Relaxed structures: P3221 SiO2(01-11) on P213 RuSi(110)

2 cells of SiO2(01-11) on 2 of RuSi(110), with [2-1-10] along [001]; the film is strained by −2.8% and −3.5% in the plane and +1.2% along its normal. The learned potential PET-MAD placed the film on the substrate, for up to three pairs of terminations. DFT then relaxed up to 6 Å on each side of the interface, with the rest of the substrate held and the rest of the film rigid, and the same atoms of each slab alone.

The interface (72 O, 56 Ru and 92 Si atoms), relaxed in r2SCAN+rVV10:
220
Lattice="4.7012 0 0 0 13.2969 0 0 0 56" pbc="T T F"
Si 2.843 3.233 6.571
Si 2.843 9.882 6.571
Ru 0.525 2.634 7.093
Ru 0.525 9.282 7.093
Si 1.895 0.644 7.242
Si 1.895 7.293 7.242
Ru 4.219 0.105 7.84
Ru 4.219 6.753 7.84
Ru 1.905 4.997 7.965
Ru 1.905 11.646 7.965
Si 4.315 4.452 8.507
Si 4.315 11.101 8.507
Ru 2.921 2.418 8.78
Ru 2.921 9.067 8.78
Si 0.439 1.733 9.308
Si 0.439 8.382 9.308
Si 2.789 6.608 9.757
Si 2.789 13.257 9.757
Si 1.956 3.952 10.349
Si 1.956 10.601 10.349
Ru 0.545 5.855 10.352
Ru 0.545 12.504 10.352
Ru 1.799 1.663 11.239
Ru 4.146 3.335 11.164
Ru 1.799 8.311 11.239
Ru 4.146 9.983 11.164
Si 4.288 1.078 12.011
Ru 2.915 5.785 12.011
Si 4.288 7.727 12.011
Ru 2.915 12.434 12.011
Si 0.413 4.986 12.595
Si 0.413 11.635 12.595
Si 2.763 3.324 13.09
Si 2.763 9.973 13.09
Si 1.938 0.584 13.673
Ru 0.565 2.526 13.673
Si 1.938 7.232 13.673
Ru 0.565 9.174 13.673
Ru 4.136 0 14.472
Ru 1.786 4.986 14.537
Ru 4.136 6.649 14.472
Ru 1.786 11.635 14.537
Ru 2.915 2.461 15.335
Si 4.288 4.403 15.335
Ru 2.915 9.109 15.335
Si 4.288 11.051 15.335
Si 0.413 1.662 15.919
Si 0.413 8.311 15.919
Si 2.763 0 16.414
Si 2.763 6.649 16.414
Si 1.938 3.908 16.998
Ru 0.565 5.85 16.998
Si 1.938 10.556 16.998
Ru 0.565 12.498 16.998
Ru 4.136 3.324 17.796
Ru 4.136 9.973 17.796
Ru 1.786 1.662 17.861
Ru 1.786 8.311 17.861
Si 4.288 1.078 18.66
Ru 2.915 5.785 18.66
Si 4.288 7.727 18.66
Ru 2.915 12.434 18.66
Si 0.413 4.986 19.243
Si 0.413 11.635 19.243
Si 2.763 3.324 19.738
Si 2.763 9.973 19.738
Si 1.938 0.584 20.322
Ru 0.565 2.526 20.322
Si 1.938 7.232 20.322
Ru 0.565 9.174 20.322
Ru 4.136 0 21.12
Ru 4.136 6.649 21.12
Ru 1.786 4.986 21.185
Ru 1.786 11.635 21.185
Ru 2.915 2.461 21.984
Si 4.288 4.403 21.984
Ru 2.915 9.109 21.984
Si 4.288 11.051 21.984
Si 0.413 1.662 22.568
Si 0.413 8.311 22.568
Si 2.763 0 23.062
Si 2.763 6.649 23.062
Si 1.938 3.908 23.646
Ru 0.565 5.85 23.646
Si 1.938 10.556 23.646
Ru 0.565 12.498 23.646
Ru 1.789 1.669 24.52
Ru 4.133 3.321 24.456
Ru 1.796 8.31 24.5
Ru 4.151 9.968 24.456
Ru 2.91 12.427 25.246
Si 4.309 1.061 25.316
Ru 2.902 5.769 25.257
Si 4.316 7.705 25.325
Si 0.439 5.013 25.884
Si 0.454 11.67 25.894
Si 2.763 3.264 26.417
Si 2.856 9.983 26.428
Si 1.948 0.561 26.987
Ru 0.517 2.578 26.998
Si 1.982 7.194 27.022
Ru 0.676 9.202 26.967
Ru 4.222 0.008 27.578
Ru 4.198 6.627 27.597
Ru 1.821 4.918 27.802
Ru 1.882 11.622 27.815
Si 4.178 4.399 28.372
Si 4.316 11.153 28.441
Ru 2.756 2.373 28.768
Ru 3.164 9.197 28.826
Si 0.476 8.127 28.999
Si 0.599 1.373 29.111
O 1.629 8.11 30.218
O 4.225 1.44 30.396
Si 1.951 3.482 30.827
Si 3.936 10.134 30.991
O 0.409 3.88 31.239
O 2.288 13.061 31.219
O 0.181 11.477 31.276
O 2.726 4.839 31.36
O 0.027 6.482 31.382
Si 3.241 1.015 31.624
Si 0.906 7.784 31.668
O 2.524 10.449 31.725
O 2.342 2.314 31.943
Si 4.225 5.054 31.91
O 4.612 9.008 31.979
Si 1.632 11.769 31.952
O 1.953 7.531 32.844
O 4.146 0.654 32.911
O 4.285 5.11 33.536
O 1.675 12.074 33.542
Si 4.056 0.944 34.503
Si 1.801 7.636 34.452
O 2.32 3.793 34.586
O 4.699 10.454 34.59
Si 3.337 5.012 34.842
O 0.191 2.277 34.882
O 0.264 7.838 34.91
O 2.598 8.947 34.931
Si 0.901 11.744 34.915
O 2.531 1.18 34.951
O 2.413 6.313 35.1
Si 1.718 2.521 35.341
Si 4.133 9.164 35.344
O 4.628 12.972 35.302
O 4.218 4.837 36.19
O 1.867 11.486 36.19
O 1.866 2.772 36.93
O 4.217 9.421 36.93
Si 4.13 5.086 37.785
Si 1.78 11.735 37.785
O 0.006 1.281 37.937
O 2.357 7.929 37.937
Si 0.96 2.541 38.242
O 0.274 6.404 38.181
Si 3.31 9.189 38.242
O 2.625 13.052 38.181
O 2.627 5.329 38.299
O 0.276 11.978 38.299
O 0.012 3.804 38.549
O 2.363 10.453 38.549
Si 1.778 6.644 38.696
Si 4.128 13.292 38.696
O 1.867 2.306 39.552
O 4.218 8.954 39.552
O 4.217 0.241 40.292
O 1.866 6.889 40.292
Si 1.78 2.555 41.148
Si 4.13 9.203 41.148
O 0.006 5.398 41.299
O 2.357 12.046 41.299
O 2.625 3.872 41.544
O 0.274 10.521 41.544
Si 3.31 0.009 41.604
Si 0.96 6.658 41.604
O 0.276 2.797 41.661
O 2.627 9.446 41.661
O 2.363 1.272 41.911
O 0.012 7.921 41.911
Si 4.128 4.112 42.059
Si 1.778 10.76 42.059
O 1.867 6.423 42.915
O 4.218 13.071 42.915
O 4.217 4.358 43.654
O 1.866 11.006 43.654
Si 4.115 0.03 44.503
O 2.296 2.88 44.5
Si 1.764 6.678 44.503
O 4.646 9.528 44.5
O 0.262 1.337 44.885
Si 3.263 4.091 44.921
O 2.612 7.986 44.885
Si 0.912 10.739 44.921
O 2.611 0.284 45.013
O 0.26 6.933 45.013
O 2.349 5.389 45.321
O 4.699 12.038 45.321
Si 1.767 1.63 45.371
Si 4.117 8.278 45.371
O 4.122 3.728 46.23
O 1.771 10.376 46.23
O 1.907 2.03 46.911
O 4.258 8.678 46.911
O 0.064 0.555 47.811
Si 4.234 4.046 47.805
O 0.378 5.452 47.836
O 2.415 7.203 47.811
Si 1.883 10.695 47.805
O 2.728 12.1 47.836
Si 1.877 5.789 48.071
Si 4.228 12.437 48.071
Si 1.238 1.65 48.381
O 2.787 4.54 48.405
Si 3.588 8.298 48.381
O 0.437 11.188 48.405
O 0.24 2.941 48.678
O 2.59 9.59 48.678
O 2.182 1.098 49.452
O 4.533 7.747 49.452

The strained slab of P3221 SiO2(01-11) alone (72 O and 36 Si atoms), relaxed in r2SCAN+rVV10:
108
Lattice="4.7012 0 0 0 13.2969 0 0 0 32" pbc="T T F"
O 2.895 2.087 6.575
O 2.495 8.579 6.732
O 0.484 6.419 7.137
O 0.631 3.861 7.234
O 0.006 11.012 7.212
O 1.924 12.962 7.208
Si 2.114 3.281 7.444
O 2.982 4.66 7.474
Si 3.614 9.704 7.474
Si 1.3 7.779 7.596
Si 2.667 0.985 7.815
Si 4.502 5.104 7.86
O 0.035 8.709 8.042
Si 1.326 11.65 7.99
O 2.463 10.514 8.222
O 1.836 2.152 8.637
O 3.881 0.604 8.85
O 2.053 7.358 8.946
O 4.388 5.253 9.504
O 1.32 12.23 9.506
Si 3.993 0.932 10.473
Si 1.796 7.58 10.517
O 2.378 3.807 10.553
O 4.691 10.416 10.579
O 0.18 2.252 10.825
Si 3.386 5.045 10.8
O 0.258 7.806 10.943
O 2.586 8.921 10.938
O 2.514 1.173 11.043
Si 0.795 11.767 10.954
O 2.416 6.282 11.191
Si 1.707 2.539 11.308
Si 4.122 9.133 11.346
O 4.505 12.97 11.352
O 4.207 4.868 12.168
O 1.856 11.516 12.168
O 1.855 2.803 12.908
O 4.206 9.452 12.908
Si 4.119 5.117 13.763
Si 1.769 11.765 13.763
O 4.696 1.312 13.915
O 2.346 7.96 13.915
Si 0.949 2.571 14.22
O 0.263 6.434 14.159
Si 3.299 9.22 14.22
O 2.614 13.083 14.159
O 2.616 5.36 14.277
O 0.265 12.008 14.277
O 0.001 3.835 14.527
O 2.352 10.483 14.527
Si 4.117 0.026 14.675
Si 1.767 6.674 14.675
O 1.856 2.336 15.53
O 4.207 8.985 15.53
O 4.206 0.272 16.27
O 1.855 6.92 16.27
Si 1.769 2.585 17.126
Si 4.119 9.234 17.126
O 4.696 5.428 17.277
O 2.346 12.077 17.277
O 2.614 3.903 17.522
O 0.263 10.551 17.522
Si 3.299 0.04 17.582
O 0.265 2.828 17.639
Si 0.949 6.688 17.582
O 2.616 9.477 17.639
O 2.352 1.303 17.889
O 0.001 7.952 17.889
Si 4.117 4.143 18.037
Si 1.767 10.791 18.037
O 1.856 6.453 18.893
O 4.207 13.102 18.893
O 4.206 4.388 19.632
O 1.855 11.037 19.632
Si 4.104 0.06 20.482
O 2.285 2.91 20.478
Si 1.753 6.709 20.482
O 4.635 9.559 20.478
O 0.251 1.368 20.863
Si 3.252 4.121 20.899
O 2.601 8.016 20.863
Si 0.902 10.77 20.899
O 2.6 0.315 20.991
O 0.249 6.963 20.991
Si 1.756 1.66 21.349
O 2.338 5.42 21.299
Si 4.106 8.309 21.349
O 4.688 12.068 21.299
O 4.111 3.758 22.208
O 1.76 10.407 22.208
O 1.896 2.061 22.889
O 4.247 8.709 22.889
O 0.053 0.585 23.789
Si 4.223 4.077 23.783
O 0.367 5.482 23.814
O 2.404 7.234 23.789
Si 1.872 10.726 23.783
O 2.718 12.131 23.814
Si 1.866 5.819 24.049
Si 4.217 12.468 24.049
Si 1.227 1.68 24.359
O 2.776 4.57 24.383
Si 3.578 8.329 24.359
O 0.426 11.219 24.383
O 0.229 2.972 24.656
O 2.579 9.62 24.656
O 2.171 1.129 25.43
O 4.522 7.777 25.43
